Relaxed structures from a DFT study of Mn on Al's site at the intrinsic stacking fault on (111) in AlN (F-43m)

They can include metastable forms and reference structures, such as a clean host or a free molecule. Learned potentials proposed many of the starting structures, and made any amorphous part.

A guest at one site (Al131MnN132, charge -1, net moment 5 μB), relaxed in r2SCAN:
264
Lattice="9.2705 -5.3523 0 0 10.7047 0 0 0 27.7095" pbc="T T T"
Al 7.725 -2.672 0.025
Al 0.006 0.003 0.026
Al 3.09 -0.011 0.021
Al 6.174 0.003 0.026
Al 9.267 -0.002 0.025
Al 1.536 2.681 0.021
Al 4.645 2.681 0.021
Al 7.726 2.68 0.025
Al 3.09 5.345 0.026
Al 6.185 5.35 0.025
Al 1.549 8.025 0.025
Al 4.632 8.025 0.025
N 7.706 -2.673 1.916
N 3.09 -0.14 1.863
N 6.183 -0.001 1.916
N 9.258 0.015 1.916
N 1.424 2.746 1.863
N 4.756 2.746 1.863
N 7.745 2.68 1.916
N 3.09 5.354 1.916
N 6.194 5.367 1.916
N 9.269 5.351 1.916
N 1.539 8.009 1.916
N 4.642 8.009 1.916
Al 6.181 -3.568 2.544
Al 9.266 -3.561 2.537
Al 4.632 -0.9 2.537
Al 7.725 -0.892 2.54
Mn 3.09 1.784 2.548
Al 6.185 1.791 2.537
Al 1.537 4.46 2.537
Al 4.644 4.46 2.537
Al 7.727 4.461 2.54
Al 0 7.136 2.544
Al 3.09 7.135 2.54
Al 1.549 9.805 2.537
N 6.18 -3.569 4.446
N 9.265 -3.571 4.445
N 4.641 -0.896 4.445
N 7.729 -0.894 4.442
N 6.186 1.781 4.445
N 1.545 4.466 4.445
N 4.636 4.466 4.445
N 7.722 4.458 4.442
N 0 7.136 4.446
N 3.09 7.14 4.442
N 1.54 9.809 4.445
N 3.09 1.784 4.6
Al 3.09 -1.778 5.058
Al 6.182 -1.784 5.062
Al 1.547 0.893 5.074
Al 4.633 0.893 5.074
Al 7.726 0.89 5.062
Al 0.006 3.565 5.058
Al 3.09 3.566 5.074
Al 6.175 3.565 5.058
Al 9.269 3.569 5.062
Al 1.547 6.245 5.062
Al 4.634 6.245 5.062
Al 7.725 6.242 5.062
N 3.09 -1.781 6.965
N 6.185 -1.786 6.967
N 1.531 0.884 6.989
N 4.649 0.884 6.989
N 7.729 0.889 6.967
N 0.003 3.566 6.965
N 3.09 3.584 6.989
N 6.178 3.566 6.965
N 9.266 3.566 6.967
N 1.546 6.249 6.967
N 4.634 6.249 6.967
N 7.722 6.241 6.967
Al 4.636 -2.672 7.582
Al 7.729 -2.679 7.582
Al 3.09 0.004 7.585
Al 6.187 -0.004 7.591
Al 1.549 2.674 7.585
Al 4.632 2.674 7.585
Al 7.722 2.673 7.582
Al 9.265 5.349 7.591
Al 0.004 5.35 7.582
Al 3.09 5.359 7.591
Al 6.177 5.35 7.582
Al 1.545 8.032 7.582
N 4.636 -2.674 9.486
N 7.727 -2.678 9.486
N 3.09 -0.001 9.492
N 6.186 -0.003 9.494
N 1.545 2.676 9.492
N 4.636 2.676 9.492
N 7.724 2.674 9.486
N 9.266 5.349 9.494
N 0.002 5.351 9.486
N 3.09 5.358 9.494
N 6.178 5.351 9.486
N 1.545 8.03 9.486
Al 6.181 -3.569 10.103
Al 1.544 -0.891 10.107
Al 4.636 -0.891 10.107
Al 7.729 -0.894 10.107
Al 0.001 1.782 10.107
Al 3.09 1.784 10.107
Al 6.18 1.782 10.107
Al 1.547 4.46 10.107
Al 4.634 4.46 10.107
Al 7.722 4.458 10.107
Al 0 7.136 10.103
Al 3.09 7.14 10.107
N 6.181 -3.569 12.005
N 1.545 -0.892 12.008
N 4.636 -0.892 12.008
N 7.727 -0.893 12.007
N 0 1.783 12.008
N 3.09 1.784 12.009
N 6.181 1.783 12.008
N 1.546 4.46 12.008
N 4.635 4.46 12.008
N 7.724 4.459 12.007
N 0 7.136 12.005
N 3.09 7.138 12.007
Al 7.725 -4.461 12.627
Al 3.09 -1.783 12.629
Al 6.181 -1.785 12.627
Al 1.545 0.892 12.628
Al 4.636 0.892 12.628
Al 7.726 0.891 12.627
Al 0.001 3.567 12.629
Al 3.09 3.568 12.628
Al 6.179 3.567 12.629
Al 1.545 6.245 12.627
Al 4.635 6.245 12.627
Al 0 8.92 12.627
N 7.725 -4.461 14.515
N 3.09 -1.784 14.516
N 6.181 -1.785 14.515
N 1.545 0.892 14.515
N 4.636 0.892 14.515
N 7.726 0.892 14.515
N 0 3.568 14.516
N 3.09 3.568 14.515
N 6.18 3.568 14.516
N 1.545 6.244 14.515
N 4.635 6.244 14.515
N 0 8.92 14.515
Al 6.181 -3.569 15.13
Al 1.545 -0.892 15.13
Al 4.636 -0.892 15.13
Al 7.726 -0.892 15.13
Al 0 1.784 15.13
Al 3.09 1.784 15.129
Al 6.181 1.784 15.13
Al 1.545 4.46 15.13
Al 4.635 4.46 15.13
Al 7.725 4.46 15.13
Al 0 7.136 15.13
Al 3.09 7.136 15.13
N 6.181 -3.569 17.015
N 1.545 -0.893 17.015
N 4.635 -0.893 17.015
N 7.726 -0.892 17.015
N 0 1.784 17.015
N 3.09 1.784 17.014
N 6.181 1.784 17.015
N 1.545 4.46 17.015
N 4.636 4.46 17.015
N 7.726 4.46 17.015
N 0 7.136 17.015
N 3.09 7.136 17.015
Al 7.726 -4.461 17.634
Al 3.09 -1.785 17.634
Al 6.181 -1.785 17.634
Al 1.545 0.892 17.633
Al 4.635 0.892 17.633
Al 7.726 0.892 17.634
Al 0 3.568 17.634
Al 3.09 3.568 17.633
Al 6.181 3.568 17.634
Al 1.545 6.244 17.634
Al 4.636 6.244 17.634
Al 0 8.92 17.634
N 7.726 -4.46 19.526
N 3.09 -1.785 19.526
N 6.18 -1.785 19.526
N 1.546 0.892 19.525
N 4.635 0.892 19.525
N 7.726 0.892 19.526
N 0 3.568 19.526
N 3.09 3.568 19.525
N 6.181 3.568 19.526
N 1.545 6.244 19.526
N 4.636 6.244 19.526
N 0 8.92 19.526
Al 4.636 -2.677 20.159
Al 7.725 -2.676 20.159
Al 0.001 0 20.157
Al 3.09 0 20.158
Al 6.18 0 20.157
Al 1.545 2.676 20.158
Al 4.635 2.676 20.158
Al 7.726 2.676 20.159
Al 0 5.352 20.159
Al 3.09 5.352 20.157
Al 6.181 5.352 20.159
Al 1.545 8.028 20.159
N 4.636 -2.677 22.048
N 7.725 -2.676 22.048
N 0.001 0 22.045
N 3.09 0 22.046
N 6.179 0 22.045
N 1.545 2.676 22.046
N 4.636 2.676 22.046
N 7.726 2.676 22.048
N 0 5.353 22.048
N 3.09 5.351 22.045
N 6.181 5.353 22.048
N 1.545 8.027 22.048
Al 6.181 -3.569 22.686
Al 1.545 -0.892 22.682
Al 4.635 -0.892 22.682
Al 7.723 -0.891 22.682
Al 0 1.784 22.682
Al 3.09 1.784 22.682
Al 6.18 1.784 22.682
Al 1.545 4.46 22.682
Al 4.635 4.46 22.682
Al 7.728 4.461 22.682
Al 0 7.136 22.686
Al 3.09 7.134 22.682
N 6.181 -3.569 24.574
N 1.546 -0.893 24.567
N 4.635 -0.893 24.567
N 7.72 -0.889 24.566
N 0 1.785 24.567
N 3.09 1.784 24.567
N 6.181 1.785 24.567
N 1.545 4.46 24.567
N 4.636 4.46 24.567
N 7.731 4.463 24.566
N 0 7.136 24.574
N 3.09 7.13 24.566
Al 7.728 -4.459 25.211
Al 6.178 -1.783 25.211
Al 9.266 -1.782 25.201
Al 1.546 0.892 25.208
Al 4.635 0.892 25.208
Al 7.723 0.893 25.211
Al 3.09 3.567 25.208
Al 6.185 3.571 25.202
Al 1.545 6.241 25.211
Al 4.635 6.241 25.211
Al 0.003 8.922 25.211
Al 3.09 8.915 25.202
N 7.729 -4.457 27.098
N 6.176 -1.783 27.098
N 9.257 -1.776 27.076
N 1.545 0.892 27.089
N 4.636 0.892 27.089
N 7.722 0.895 27.098
N 3.09 3.568 27.089
N 6.195 3.576 27.076
N 1.544 6.239 27.098
N 4.637 6.239 27.098
N 0.005 8.922 27.098
N 3.09 8.904 27.076

A guest at one site (Al131MnN132, charge -1, net moment 5 μB), relaxed in r2SCAN:
264
Lattice="9.2705 -5.3523 0 0 10.7047 0 0 0 27.7095" pbc="T T T"
Al 4.636 -2.676 0.015
Al 7.726 -2.677 0.015
Al 0 -0.001 0.015
Al 3.091 0 0.016
Al 6.181 -0.001 0.015
Al 1.546 2.676 0.016
Al 4.636 2.676 0.016
Al 7.726 2.675 0.015
Al 0.001 5.352 0.015
Al 3.091 5.352 0.015
Al 6.181 5.352 0.015
Al 1.546 8.028 0.015
N 4.636 -2.677 1.909
N 7.726 -2.677 1.909
N 0.001 -0.001 1.909
N 3.091 0 1.91
N 6.181 -0.001 1.909
N 1.546 2.676 1.91
N 4.636 2.676 1.91
N 7.726 2.676 1.909
N 0.001 5.352 1.909
N 3.091 5.352 1.909
N 6.181 5.352 1.909
N 1.546 8.028 1.909
Al 6.181 -3.569 2.538
Al 1.546 -0.893 2.538
Al 4.636 -0.893 2.538
Al 7.726 -0.893 2.538
Al 0.001 1.784 2.538
Al 3.091 1.784 2.538
Al 6.181 1.784 2.538
Al 1.546 4.46 2.538
Al 4.636 4.46 2.538
Al 7.726 4.46 2.538
Al 0.001 7.136 2.538
Al 3.091 7.136 2.538
N 6.181 -3.569 4.429
N 1.546 -0.893 4.428
N 4.636 -0.893 4.428
N 7.726 -0.892 4.429
N 0.001 1.784 4.428
N 3.091 1.784 4.428
N 6.181 1.784 4.428
N 1.546 4.46 4.428
N 4.636 4.46 4.428
N 7.726 4.46 4.429
N 0.001 7.136 4.429
N 3.091 7.136 4.429
Al 7.726 -4.46 5.061
Al 3.091 -1.785 5.061
Al 6.181 -1.785 5.061
Al 1.546 0.892 5.06
Al 4.636 0.892 5.06
Al 7.726 0.892 5.061
Al 0.001 3.568 5.061
Al 3.091 3.568 5.06
Al 6.181 3.568 5.061
Al 1.546 6.244 5.061
Al 4.636 6.244 5.061
Al 0.001 8.92 5.061
N 7.727 -4.46 6.949
N 3.091 -1.785 6.949
N 6.18 -1.784 6.949
N 1.546 0.892 6.948
N 4.636 0.892 6.948
N 7.725 0.893 6.949
N 0 3.568 6.949
N 3.091 3.568 6.948
N 6.182 3.568 6.949
N 1.545 6.243 6.949
N 4.636 6.243 6.949
N 0.002 8.92 6.949
Al 7.725 -2.675 7.585
Al 0.001 0 7.585
Al 3.091 0 7.583
Al 6.181 0 7.585
Al 1.546 2.676 7.583
Al 4.636 2.676 7.583
Al 7.727 2.677 7.585
Al -0.001 5.352 7.585
Al 3.091 5.351 7.585
Al 6.183 5.352 7.585
Al 1.546 8.026 7.585
Al 4.636 8.026 7.585
N 7.723 -2.674 9.47
N 0.002 0 9.47
N 3.091 -0.001 9.467
N 6.18 0 9.47
N 9.267 0.001 9.47
N 1.546 2.676 9.467
N 4.636 2.676 9.467
N 7.729 2.679 9.47
N 3.091 5.351 9.47
N 6.185 5.353 9.47
N 1.547 8.024 9.47
N 4.635 8.024 9.47
Al 6.181 -3.569 10.112
Al 9.269 -3.566 10.105
Al 4.634 -0.896 10.105
Al 7.724 -0.891 10.113
Al 3.091 1.784 10.111
Al 6.183 1.787 10.105
Al 1.542 4.46 10.105
Al 4.639 4.46 10.105
Al 7.729 4.461 10.113
Al 0.001 7.136 10.112
Al 3.091 7.133 10.113
Al 1.547 9.809 10.105
N 6.181 -3.569 11.997
N 9.263 -3.562 11.983
N 4.634 -0.903 11.983
N 7.722 -0.89 12.001
N 3.091 1.784 11.993
N 6.19 1.791 11.983
N 1.536 4.464 11.983
N 4.646 4.464 11.983
N 7.73 4.462 12.001
N 0.001 7.136 11.997
N 3.091 7.131 12.001
N 1.547 9.801 11.983
Al 7.728 -4.458 12.639
Al 3.091 -1.784 12.632
Al 6.177 -1.784 12.639
Al 1.536 0.886 12.63
Al 4.646 0.886 12.63
Al 7.724 0.895 12.639
Al 0.001 3.567 12.632
Al 3.091 3.58 12.629
Al 6.18 3.567 12.632
Al 1.544 6.241 12.639
Al 4.638 6.241 12.639
Al 0.004 8.92 12.639
N 3.091 -1.785 14.516
N 6.193 -1.802 14.52
N 1.417 0.817 14.46
N 4.764 0.818 14.46
N 7.747 0.89 14.52
N 0 3.568 14.516
N 6.182 3.568 14.516
N 9.259 3.55 14.52
N 3.091 3.716 14.46
N 7.705 6.242 14.52
N 1.537 6.263 14.52
N 4.645 6.263 14.52
Al 6.181 -3.569 15.14
Al 9.267 -3.578 15.13
Al 4.647 -0.891 15.13
Al 7.727 -0.893 15.131
Mn 3.091 1.784 15.148
Al 6.185 1.774 15.13
Al 1.552 4.469 15.13
Al 4.63 4.469 15.13
Al 7.725 4.459 15.131
Al 0.001 7.136 15.14
Al 3.091 7.137 15.131
Al 1.535 9.813 15.13
N 6.181 -3.569 17.032
N 9.267 -3.572 17.029
N 4.641 -0.894 17.029
N 7.729 -0.894 17.025
N 6.185 1.781 17.029
N 1.546 4.465 17.029
N 4.635 4.465 17.029
N 7.723 4.458 17.025
N 0.001 7.136 17.032
N 3.091 7.139 17.025
N 1.541 9.81 17.029
N 3.091 1.784 17.188
Al 3.091 -1.778 17.631
Al 6.183 -1.783 17.636
Al 7.726 0.89 17.636
Al 0.006 3.564 17.631
Al 6.175 3.564 17.631
Al 9.269 3.569 17.636
Al 1.548 6.245 17.636
Al 4.634 6.245 17.636
Al 7.726 6.242 17.636
Al 1.547 0.892 17.656
Al 4.635 0.892 17.656
Al 3.091 3.566 17.656
N 3.091 -1.782 19.539
N 6.186 -1.786 19.541
N 7.73 0.888 19.541
N 0.003 3.566 19.539
N 6.179 3.566 19.539
N 9.266 3.566 19.541
N 1.547 6.249 19.541
N 4.635 6.249 19.541
N 7.723 6.241 19.541
N 1.531 0.883 19.568
N 4.65 0.883 19.568
N 3.091 3.584 19.568
Al 4.637 -2.672 20.157
Al 7.73 -2.679 20.157
Al 3.091 0.003 20.162
Al 6.188 -0.005 20.168
Al 1.549 2.674 20.162
Al 4.633 2.674 20.162
Al 7.723 2.673 20.157
Al 9.264 5.348 20.168
Al 0.005 5.35 20.157
Al 3.091 5.36 20.168
Al 6.177 5.35 20.157
Al 1.545 8.032 20.157
N 4.637 -2.674 22.061
N 7.728 -2.678 22.061
N 3.091 -0.001 22.068
N 6.187 -0.004 22.07
N 1.545 2.676 22.068
N 4.637 2.676 22.068
N 7.724 2.674 22.061
N 9.266 5.349 22.07
N 0.003 5.351 22.061
N 3.091 5.358 22.07
N 6.179 5.351 22.061
N 1.545 8.03 22.061
Al 6.181 -3.569 22.678
Al 1.545 -0.891 22.682
Al 4.637 -0.891 22.682
Al 7.73 -0.895 22.682
Al 0.001 1.782 22.682
Al 3.091 1.784 22.683
Al 6.181 1.782 22.682
Al 1.547 4.46 22.682
Al 4.634 4.46 22.682
Al 7.722 4.457 22.682
Al 0.001 7.136 22.678
Al 3.091 7.141 22.682
N 6.181 -3.569 24.579
N 1.545 -0.893 24.583
N 4.637 -0.893 24.583
N 7.728 -0.894 24.582
N 0 1.783 24.583
N 3.091 1.784 24.584
N 6.181 1.783 24.583
N 1.546 4.46 24.583
N 4.636 4.46 24.583
N 7.724 4.459 24.582
N 0.001 7.136 24.579
N 3.091 7.138 24.582
Al 7.726 -4.461 25.202
Al 3.091 -1.783 25.204
Al 6.182 -1.785 25.202
Al 1.546 0.891 25.203
Al 4.636 0.891 25.203
Al 7.727 0.891 25.202
Al 0.002 3.567 25.204
Al 3.091 3.568 25.203
Al 6.18 3.567 25.204
Al 1.546 6.245 25.202
Al 4.636 6.245 25.202
Al 0 8.92 25.202
N 7.726 -4.461 27.1
N 3.091 -1.784 27.101
N 6.181 -1.785 27.1
N 1.546 0.891 27.101
N 4.636 0.891 27.101
N 7.727 0.891 27.1
N 0.001 3.568 27.101
N 3.091 3.568 27.101
N 6.181 3.568 27.101
N 1.546 6.244 27.1
N 4.636 6.244 27.1
N 0 8.92 27.1

A guest at one site (Al131MnN132, charge -1, net moment 5 μB), relaxed in r2SCAN:
264
Lattice="9.2705 -5.3523 0 0 10.7047 0 0 0 27.7095" pbc="T T T"
Al 4.636 -2.676 0.016
Al 7.726 -2.676 0.016
Al 0.001 0 0.015
Al 3.091 0 0.015
Al 6.181 0 0.016
Al 1.546 2.676 0.015
Al 4.636 2.676 0.016
Al 7.726 2.676 0.016
Al 0 5.352 0.016
Al 3.091 5.352 0.016
Al 6.181 5.352 0.016
Al 1.546 8.028 0.016
N 4.635 -2.676 1.907
N 7.726 -2.676 1.908
N 0.001 0 1.906
N 3.09 0 1.906
N 6.181 0 1.907
N 1.546 2.676 1.906
N 4.636 2.676 1.908
N 7.726 2.676 1.907
N 0 5.352 1.907
N 3.091 5.352 1.907
N 6.181 5.353 1.907
N 1.546 8.028 1.908
Al 6.18 -3.568 2.54
Al 1.546 -0.892 2.539
Al 4.635 -0.892 2.539
Al 7.726 -0.892 2.54
Al 0.001 1.784 2.539
Al 3.091 1.784 2.539
Al 6.181 1.784 2.54
Al 1.546 4.46 2.539
Al 4.636 4.461 2.54
Al 7.727 4.461 2.539
Al 0 7.136 2.54
Al 3.091 7.136 2.54
N 6.18 -3.568 4.429
N 1.546 -0.892 4.427
N 4.635 -0.891 4.426
N 7.725 -0.892 4.429
N 0 1.784 4.427
N 3.091 1.784 4.427
N 6.182 1.784 4.429
N 1.546 4.459 4.426
N 4.637 4.461 4.429
N 7.727 4.461 4.426
N 0 7.135 4.429
N 3.091 7.135 4.429
Al 7.726 -4.46 5.064
Al 3.091 -1.784 5.064
Al 6.178 -1.783 5.064
Al 1.546 0.892 5.063
Al 4.636 0.892 5.064
Al 7.726 0.892 5.068
Al 0.001 3.568 5.064
Al 3.091 3.568 5.064
Al 6.183 3.57 5.064
Al 1.546 6.241 5.064
Al 4.636 6.244 5.068
Al 0.001 8.921 5.064
N 7.726 -4.459 6.949
N 3.09 -1.785 6.949
N 6.175 -1.781 6.948
N 1.546 0.892 6.948
N 4.636 0.893 6.949
N 0 3.568 6.949
N 3.092 3.568 6.949
N 6.187 3.572 6.948
N 1.546 6.238 6.948
N 0.001 8.92 6.949
N 7.726 0.892 6.956
N 4.636 6.244 6.956
Al 4.633 -2.675 7.593
Al 7.721 -2.673 7.583
Al 0.001 0 7.589
Al 3.09 0 7.589
Al 6.178 0.001 7.593
Al 1.546 2.675 7.589
Al 4.641 2.679 7.583
Al 7.729 2.678 7.593
Al 0.001 5.349 7.593
Al 3.091 5.349 7.593
Al 6.184 5.354 7.593
Al 1.546 8.022 7.583
N 4.631 -2.675 9.481
N 7.711 -2.668 9.457
N 0 0 9.47
N 3.091 0 9.47
N 6.177 0.003 9.481
N 1.546 2.677 9.47
N 4.651 2.685 9.457
N 7.731 2.678 9.481
N -0.001 5.347 9.481
N 3.092 5.347 9.481
N 6.185 5.356 9.481
N 1.546 8.011 9.457
Al 6.18 -3.563 10.117
Al 9.262 -3.563 10.111
Al 4.629 -0.888 10.119
Al 7.721 -0.894 10.117
Al 3.1 1.789 10.111
Al 6.182 1.789 10.117
Al 1.546 4.452 10.119
Al 4.641 4.458 10.117
Al 7.733 4.464 10.119
Al 0.005 7.133 10.117
Al 3.087 7.133 10.117
Al 1.546 9.801 10.111
N 9.145 -3.495 11.951
N 4.635 -0.892 12.01
N 7.711 -0.876 12.008
N 6.202 1.789 12.008
N 9.265 1.763 12.008
N 3.217 1.857 11.952
N 1.546 4.46 12.01
N 4.651 4.476 12.008
N 7.726 4.46 12.01
N 3.097 7.115 12.008
N 6.159 7.142 12.008
N 1.546 9.667 11.952
Al 7.72 -4.45 12.628
Al 6.178 -1.782 12.632
Al 9.259 -1.785 12.628
Mn 1.546 0.892 12.619
Al 4.642 0.903 12.628
Al 7.726 0.892 12.635
Al 3.103 3.568 12.628
Al 6.184 3.57 12.632
Al 1.546 6.241 12.632
Al 4.636 6.244 12.635
Al 0.007 8.91 12.628
Al 3.084 8.91 12.628
N 7.721 -4.458 14.525
N 6.179 -1.783 14.525
N 9.267 -1.781 14.525
N 4.641 0.894 14.525
N 7.726 0.892 14.527
N 3.095 3.571 14.525
N 6.183 3.569 14.525
N 1.546 6.242 14.525
N 4.636 6.244 14.527
N 0 8.915 14.525
N 3.091 8.915 14.525
N 1.546 0.892 14.676
Al 6.181 -3.567 15.133
Al 1.546 -0.891 15.146
Al 4.63 -0.889 15.13
Al 7.725 -0.892 15.133
Al 0.001 1.784 15.146
Al 3.09 1.784 15.146
Al 6.181 1.785 15.133
Al 1.546 4.454 15.13
Al 4.637 4.46 15.133
Al 7.732 4.464 15.13
Al 0.001 7.136 15.133
Al 3.09 7.136 15.133
N 6.178 -3.567 17.027
N 9.255 -3.559 17.046
N 4.635 -0.891 17.027
N 7.723 -0.89 17.027
N 3.107 1.793 17.046
N 6.184 1.785 17.027
N 1.546 4.459 17.027
N 4.639 4.462 17.027
N 7.727 4.461 17.027
N 0 7.133 17.027
N 3.091 7.133 17.027
N 1.546 9.794 17.046
Al 7.723 -4.459 17.638
Al 6.179 -1.783 17.633
Al 9.268 -1.782 17.638
Al 1.546 0.892 17.609
Al 4.639 0.893 17.638
Al 7.726 0.892 17.634
Al 3.094 3.57 17.638
Al 6.182 3.569 17.633
Al 1.546 6.243 17.633
Al 4.636 6.244 17.634
Al 0 8.917 17.638
Al 3.091 8.917 17.638
N 3.094 -1.786 19.541
N 6.182 -1.785 19.537
N 1.546 0.892 19.529
N 4.639 0.891 19.541
N 7.726 0.892 19.538
N 0 3.572 19.541
N 3.091 3.572 19.541
N 6.18 3.568 19.537
N 9.268 3.566 19.541
N 1.546 6.245 19.537
N 4.636 6.244 19.538
N 7.723 6.243 19.541
Al 4.637 -2.677 20.158
Al 7.727 -2.677 20.157
Al 0.002 0.001 20.153
Al 3.089 0.001 20.153
Al 6.182 -0.001 20.158
Al 1.546 2.674 20.153
Al 4.635 2.676 20.157
Al 7.725 2.676 20.158
Al 0.001 5.354 20.158
Al 3.09 5.354 20.158
Al 6.18 5.351 20.158
Al 1.546 8.029 20.157
N 4.637 -2.677 22.059
N 7.726 -2.676 22.058
N 0.001 0 22.056
N 3.09 0 22.056
N 6.182 -0.001 22.059
N 1.546 2.676 22.056
N 4.636 2.676 22.058
N 7.725 2.676 22.059
N 0.001 5.353 22.059
N 3.091 5.353 22.059
N 6.18 5.352 22.059
N 1.546 8.028 22.058
Al 6.181 -3.569 22.679
Al 1.546 -0.892 22.678
Al 4.635 -0.892 22.678
Al 7.726 -0.892 22.679
Al 0.001 1.784 22.678
Al 3.09 1.784 22.678
Al 6.181 1.784 22.679
Al 1.546 4.46 22.678
Al 4.635 4.46 22.679
Al 7.727 4.461 22.678
Al 0.001 7.137 22.679
Al 3.091 7.137 22.679
N 6.181 -3.568 24.577
N 1.546 -0.892 24.576
N 4.636 -0.892 24.576
N 7.726 -0.892 24.577
N 0.001 1.784 24.576
N 3.091 1.784 24.576
N 6.181 1.784 24.577
N 1.546 4.46 24.576
N 4.636 4.46 24.577
N 7.726 4.46 24.576
N 0.001 7.136 24.577
N 3.091 7.136 24.577
Al 7.726 -4.46 25.201
Al 3.091 -1.784 25.201
Al 6.181 -1.784 25.202
Al 1.546 0.892 25.201
Al 4.636 0.892 25.201
Al 7.726 0.892 25.202
Al 0.001 3.568 25.201
Al 3.091 3.568 25.201
Al 6.181 3.568 25.202
Al 1.546 6.244 25.202
Al 4.636 6.244 25.202
Al 0.001 8.921 25.201
N 7.726 -4.46 27.096
N 3.091 -1.784 27.096
N 6.181 -1.784 27.097
N 1.546 0.892 27.095
N 4.636 0.892 27.096
N 7.726 0.892 27.097
N 0 3.568 27.096
N 3.091 3.568 27.096
N 6.181 3.568 27.097
N 1.546 6.244 27.097
N 4.636 6.244 27.097
N 0.001 8.92 27.096
